Relaxed surfaces of Zr5N4 (I4/m)

Miller indices refer to the conventional cell with roughly a = 7.2 Å, c = 4.6 Å. A slab's termination, or an adsorbate's site, needn't be the most stable one. Unless it was free, the lattice is the bulk crystal's, which may come from another functional.

A (130) slab (20 N and 25 Zr atoms), relaxed in r2SCAN:
45
Lattice="4.6189 0 0 2.3095 11.4503 0 0 0 24.3183" pbc="T T F"
N 4.619 0.012 7.484
N 2.309 2.304 7.477
N 4.619 4.58 7.542
N 2.309 6.871 7.514
Zr 4.619 2.302 7.625
Zr 2.309 0.148 7.694
Zr 2.309 4.54 7.722
Zr 4.619 6.753 7.667
Zr 2.309 9.18 7.653
Zr 2.309 6.879 9.809
N 4.619 6.857 9.842
N 2.31 9.173 9.832
Zr 2.31 2.305 9.89
N 2.309 4.578 9.879
Zr 4.619 4.632 9.927
Zr 4.619 9.133 9.917
Zr 2.309 11.419 9.855
N 4.619 11.447 9.851
Zr 2.31 0.025 12.039
N 4.619 9.187 12.138
N 2.31 11.445 12.144
N 2.309 2.295 12.175
Zr 2.309 4.519 12.161
N 4.619 4.554 12.18
Zr 4.619 6.87 12.159
Zr 2.309 9.221 12.157
Zr 4.619 2.265 12.279
Zr 4.619 4.607 14.401
Zr 4.619 9.108 14.392
N 2.31 9.162 14.439
Zr 2.309 11.435 14.428
Zr 2.31 2.322 14.464
N 4.619 2.293 14.468
N 2.309 4.568 14.486
Zr 2.31 6.861 14.509
N 4.619 6.883 14.476
Zr 4.619 2.142 16.624
Zr 2.31 9.201 16.596
Zr 2.31 4.561 16.665
Zr 4.619 6.987 16.651
Zr 4.619 11.438 16.693
N 2.309 2.278 16.834
N 2.31 6.869 16.804
N 4.619 9.16 16.776
N 2.31 11.437 16.841
